Relaxed surfaces of Zn3S2O9 (C2/c)

Miller indices refer to the conventional cell with roughly a = 13.7 Å, b = 7.4 Å, c = 6.6 Å, beta = 91.2°. A slab's termination, or an adsorbate's site, needn't be the most stable one. Unless it was free, the lattice is the bulk crystal's, which may come from another functional.

A (310) slab (54 O, 12 S and 18 Zn atoms), relaxed in r2SCAN+rVV10:
84
Lattice="6.617 0 0 -0.1441 12.9968 0 0 0 25.5148" pbc="T T F"
O 4.817 3.773 6.79
O 3.59 7.763 7.138
O 6.042 7.731 7.27
Zn 1.547 8.005 7.662
O 4.814 9.764 7.713
S 4.792 8.284 7.835
O 1.549 9.861 8.043
S 4.88 3.592 8.2
O 4.747 12.853 8.439
O 1.561 6.282 8.505
O 6.107 2.797 8.619
O 3.668 2.785 8.704
Zn 3.32 0.57 9.013
Zn 6.398 0.749 8.952
O 4.891 4.858 8.957
Zn 1.715 3.088 9.112
Zn 4.827 11.065 9.111
O 4.692 7.971 9.296
S 1.478 10.573 9.349
O 0.308 11.466 9.347
O 1.581 1.212 9.423
O 2.689 11.404 9.509
S 1.452 6.026 9.952
O 1.248 4.578 10.137
Zn 4.812 6.27 10.253
O 1.383 9.551 10.414
O 2.68 6.462 10.649
O 0.304 6.732 10.557
O 6.074 0.98 11.13
O 4.914 10.635 11.05
O 3.695 0.863 11.2
Zn 1.551 1.01 11.415
O 4.8 2.988 11.646
S 4.871 1.528 11.807
O 1.703 2.802 12.103
O 4.827 6.007 12.211
O 3.591 8.918 12.19
S 4.778 9.814 12.244
O 1.387 12.27 12.255
O 5.968 8.942 12.432
Zn 1.478 9.254 12.356
Zn 3.164 6.757 12.757
Zn 6.473 6.757 12.757
O 0.36 4.571 13.083
Zn 4.851 4.26 13.159
O 4.942 1.244 13.259
S 1.551 3.699 13.271
O 2.738 4.595 13.325
O 1.501 7.507 13.304
O 4.625 10.711 13.412
S 1.457 11.985 13.708
O 1.529 10.526 13.869
Zn 4.778 12.503 14.1
O 2.634 12.65 14.315
O 0.255 12.533 14.384
O 1.415 2.878 14.465
O 3.649 7.052 14.866
O 6.024 6.782 14.958
O 4.946 3.963 15.101
Zn 1.517 7.243 15.262
O 5.081 8.935 15.378
S 4.877 7.487 15.562
O 3.64 2.109 16.006
O 4.748 12.301 16.092
O 6.021 2.047 16.168
S 4.851 2.94 16.166
O 1.636 5.543 16.219
Zn 1.502 2.449 16.404
Zn 4.614 10.425 16.403
Zn 3.009 12.944 16.502
O 1.438 8.655 16.558
Zn -0.069 12.765 16.562
O 2.661 10.728 16.81
O 0.222 10.716 16.896
O 4.768 7.231 17.01
O 1.581 0.66 17.075
S 1.449 9.921 17.315
O 4.78 3.652 17.472
S 1.537 5.229 17.68
O 1.515 3.75 17.802
Zn 4.782 5.508 17.853
O 0.287 5.783 18.244
O 2.739 5.75 18.377
O 1.512 9.74 18.725

A (100) slab (36 O, 8 S and 12 Zn atoms), relaxed in r2SCAN+rVV10 with the first 24 atoms held:
56
Lattice="6.617 0 0 0 7.3531 0 0 0 26.3367" pbc="T T F"
S 1.704 1.428 11.837
S 5.012 5.925 11.837
O 0.511 2.304 12.015
O 3.82 5.05 12.015
Zn 5.079 1.739 12.168
Zn 1.77 5.614 12.168
O 1.411 0.131 12.474
O 2.856 2.082 12.492
O 6.165 5.271 12.492
O 4.719 7.222 12.474
O 5.107 2.741 13.845
Zn 0.144 3.677 13.845
Zn 3.453 3.677 13.845
O 1.798 4.612 13.845
O 2.186 0.131 15.216
O 0.74 2.082 15.198
O 4.049 5.271 15.198
O 5.495 7.222 15.216
Zn 5.135 1.739 15.522
Zn 1.826 5.614 15.522
O 3.085 2.304 15.675
O 6.394 5.05 15.675
S 1.893 1.428 15.852
S 5.202 5.925 15.852
O 1.701 0.78 7.035
O 5.01 6.573 7.035
Zn 0.049 -0.001 7.155
Zn 3.358 0.001 7.155
O 5.233 3.57 8.242
O 1.925 3.783 8.242
O 3.887 1.592 8.461
O 0.579 5.761 8.461
Zn 1.721 1.904 8.618
Zn 5.029 5.449 8.618
O 6.258 1.475 8.815
O 2.949 5.878 8.815
S 5.05 2.323 9.004
S 1.742 5.03 9.004
O 2.003 1.192 10.42
O 4.832 2.637 10.424
O 1.524 4.716 10.424
O 5.312 6.161 10.42
O 1.583 1.159 17.264
O 5.368 2.56 17.325
O 2.06 4.793 17.325
O 4.892 6.194 17.264
S 5.213 2.256 18.778
S 1.904 5.097 18.778
Zn 1.995 2.035 18.885
Zn 5.304 5.318 18.885
O 3.95 1.499 19.017
O 0.642 5.854 19.017
O 6.369 1.52 19.289
O 3.061 5.833 19.289
O 5.085 3.561 19.504
O 1.777 3.792 19.504

A (001) slab (72 O, 16 S and 24 Zn atoms), relaxed in r2SCAN+rVV10 with the first 46 atoms held:
112
Lattice="7.7976 0 0 -0.8636 12.9689 0 0 0 27.1711" pbc="T T F"
O 0.609 3.695 11.573
O 4.076 10.18 11.573
O 4.342 0.493 11.654
O 0.011 6.977 11.654
S 7.239 2.849 11.879
Zn 4.186 3.903 11.925
Zn 1.227 5.485 11.939
O 3.179 5.578 11.932
S 2.908 9.333 11.879
Zn -0.145 10.387 11.925
Zn 4.694 11.969 11.939
O 6.646 12.062 11.932
S 2.985 0.954 11.984
S 6.452 7.439 11.984
O 6.102 3.721 12.209
O 1.771 10.205 12.209
O 3.041 2.395 12.291
O 6.508 8.879 12.291
O 7.529 1.952 13.018
O 3.198 8.436 13.018
O 2.437 0.254 13.18
O 5.904 6.738 13.18
Zn 3.65 6.386 13.586
Zn -0.68 12.871 13.586
O 1.396 6.035 13.991
O 4.863 12.519 13.991
O 4.103 4.337 14.153
O -0.228 10.821 14.153
O 0.793 3.893 14.881
O 4.26 10.378 14.881
O 5.53 2.568 14.962
O 1.199 9.052 14.962
O 0.655 0.711 15.239
Zn 2.607 0.804 15.232
Zn 7.446 2.385 15.247
S 0.849 5.334 15.187
O 4.122 7.195 15.239
Zn 6.074 7.288 15.232
Zn 3.115 8.87 15.247
S 4.316 11.819 15.187
S 4.392 3.44 15.292
S 0.062 9.924 15.292
O 7.29 5.796 15.517
O 2.959 12.28 15.517
O 3.225 2.593 15.598
O 6.692 9.078 15.598
O 4.739 12.447 7.284
O 4.509 4.404 7.448
O -0.56 10.663 7.442
O 1.011 6.321 7.504
Zn 6.642 12.448 7.567
O 0.69 3.984 8.113
O 1.429 9.587 8.142
O 3.136 2.634 8.366
O 4.167 10.383 8.411
O 5.502 2.415 8.476
S 4.398 3.429 8.48
S 0.63 5.424 8.548
S 4.144 11.839 8.518
O 0.566 0.81 8.562
O 4.055 7.189 8.595
S 0.074 9.923 8.58
Zn 7.389 2.598 8.739
Zn 3.058 8.737 8.733
O 2.757 12.316 8.675
Zn 2.532 0.933 8.834
Zn 5.895 7.166 8.835
O 7.094 8.73 8.898
O 7.028 5.625 9.041
O 1.536 5.559 9.749
O 5.002 12.269 9.665
O 4.365 4.11 9.843
O 0.085 10.825 9.778
Zn 3.478 6.081 10.013
Zn 0.077 0.03 10.327
O 6.991 1.982 10.685
O 2.587 8.497 10.705
O 2.075 0.705 10.826
O 5.517 7.182 10.884
O 1.759 5.583 16.346
O 5.251 12.075 16.287
O 4.641 4.306 16.486
O 0.383 10.76 16.466
Zn 3.757 6.259 16.844
Zn 0.356 0.207 17.158
O 7.267 2.178 17.328
O 2.298 0.73 17.422
O 2.885 8.432 17.393
O 5.766 6.988 17.506
O 4.603 0.663 18.13
Zn 1.302 5.356 18.337
O 3.673 10.527 18.274
Zn 4.873 12.091 18.336
Zn 4.242 3.69 18.432
Zn -0.088 10.52 18.438
O 0.214 6.942 18.496
S 3.204 0.864 18.623
O 3.267 5.478 18.609
S 2.897 9.334 18.591
O 6.713 12.068 18.577
S 7.233 2.859 18.691
O 6.129 3.873 18.696
S 6.624 7.418 18.654
O 0.698 3.654 18.805
O 6.601 8.874 18.76
O 1.541 9.67 19.029
O 3.144 2.304 19.058
Zn 4.126 6.81 19.604
O 7.123 1.884 19.723
O 3.53 8.594 19.729
O 1.959 12.936 19.667
O 6.029 6.81 19.887

A (210) slab (90 O, 20 S and 30 Zn atoms), relaxed in r2SCAN+rVV10 with the first 63 atoms held:
140
Lattice="6.617 0 0 -0.2882 20.1328 0 0 0 28.3482" pbc="T T F"
O 2.424 19.892 11.335
S 4.769 15.033 11.392
O 1.51 8.064 11.54
O 1.304 3.227 11.71
O 1.716 13.281 11.724
O 5.062 16.415 11.813
O 1.754 16.606 11.992
O 4.431 10.907 12.321
O 1.122 11.098 12.5
O 5.168 4.154 12.602
O 4.469 14.233 12.589
O 4.675 19.449 12.773
S 1.415 12.48 12.921
O 3.676 2.253 13.013
O 3.761 7.621 12.978
O 6.106 7.134 13.175
S 1.461 17.119 13.342
Zn 4.703 17.572 13.314
O 0.308 18.044 13.311
Zn 0 0 13.412
Zn 3.309 0 13.412
Zn 1.538 7.651 13.45
Zn 4.791 12.482 13.374
O 6.021 2.089 13.512
Zn 1.626 2.561 13.51
S 4.868 3.014 13.481
O 0.223 12.999 13.648
O 2.568 12.511 13.845
O 2.653 17.88 13.811
S 4.913 7.652 13.903
O 1.654 0.683 14.051
O 1.86 5.9 14.235
O 1.16 15.979 14.221
O 5.206 9.034 14.324
O 1.898 9.226 14.503
O 4.575 3.526 14.832
O 1.267 3.718 15.011
O 4.613 6.852 15.1
O 5.024 16.906 15.113
O 4.819 12.068 15.284
S 1.56 5.099 15.431
O 3.905 0.241 15.489
O 3.532 15.005 15.524
O 5.962 19.886 15.686
Zn 4.847 10.191 15.825
O 0.452 10.663 15.822
Zn 4.935 5.101 15.885
S 1.605 9.738 15.853
Zn -0.144 12.752 15.923
Zn 3.164 12.752 15.923
Zn 1.682 0.27 15.961
O 5.877 14.841 16.023
Zn 1.482 15.313 16.021
S 4.724 15.766 15.992
O 0.367 5.618 16.159
O 2.797 10.499 16.322
S 5.057 0.272 16.414
O 2.712 5.131 16.356
O 1.51 13.435 16.562
O 1.304 8.598 16.732
O 1.716 18.652 16.746
O 5.35 1.654 16.835
O 2.042 1.845 17.014
O 1.851 11.145 6.918
O 4.817 19.084 7.492
O 4.693 14.155 7.783
O 3.724 2.112 8.033
O 3.426 17.107 7.968
O 0.341 12.632 8.137
S 1.524 11.692 8.195
O 6.173 1.948 8.274
O 5.825 17.037 8.32
Zn 3.01 14.562 8.44
Zn 6.175 15.056 8.429
S 4.64 17.962 8.352
Zn 4.971 12.44 8.457
Zn 1.63 2.196 8.671
O 2.675 12.525 8.744
S 4.891 2.352 8.906
Zn 1.747 17.285 8.872
O 1.376 15.397 8.982
O 1.828 0.367 9.175
O 4.973 3.796 9.226
O 1.188 10.635 9.186
O 1.773 3.918 9.454
O 4.367 18.343 9.777
O 5.06 11.534 10.11
O 0.917 18.413 10.111
O 4.691 1.62 10.198
O 4.801 6.739 10.335
S 1.25 19.819 10.449
O 3.549 9.647 10.492
O 3.606 15.011 10.478
O 5.958 14.526 10.646
S 1.562 4.394 10.846
Zn 4.824 4.885 10.78
Zn 4.621 19.94 10.834
O 0.41 5.311 10.87
Zn 3.235 7.459 10.95
Zn 1.385 15.006 10.946
Zn 6.397 7.374 11.016
O 5.897 9.48 11.023
Zn 1.466 9.965 10.96
S 4.738 10.391 10.978
O 0.377 0.265 11.153
O 2.76 5.14 11.286
O 4.418 16.288 17.335
O 1.344 16.408 17.557
O 4.473 19.637 17.628
O 5.114 9.593 17.68
O 4.932 4.781 17.856
Zn 4.655 2.888 18.03
O 3.723 13.143 18.049
S 1.501 17.831 17.974
O 3.663 7.677 18.134
O 6.063 12.53 18.148
Zn 4.914 17.875 18.239
Zn 0.128 5.243 18.341
Zn 1.536 12.688 18.32
S 1.694 2.26 18.412
O 0.524 3.198 18.377
Zn 3.226 5.451 18.401
O 6.021 7.477 18.46
S 4.886 8.41 18.535
Zn 1.515 7.907 18.589
O 0.214 18.216 18.637
O 2.906 3.113 18.838
S 4.96 13.25 18.911
O 2.64 17.966 18.879
O 1.627 6.051 19.028
O 1.868 11.036 19.134
O 5.339 14.59 19.225
O 1.476 1.157 19.289
O 4.739 8.884 19.938
O 1.504 8.935 20.209
O 4.678 12.49 20.163
S 1.583 10.389 20.472
Zn 4.698 10.67 20.567
O 0.317 10.875 21.029
O 2.744 10.669 21.345
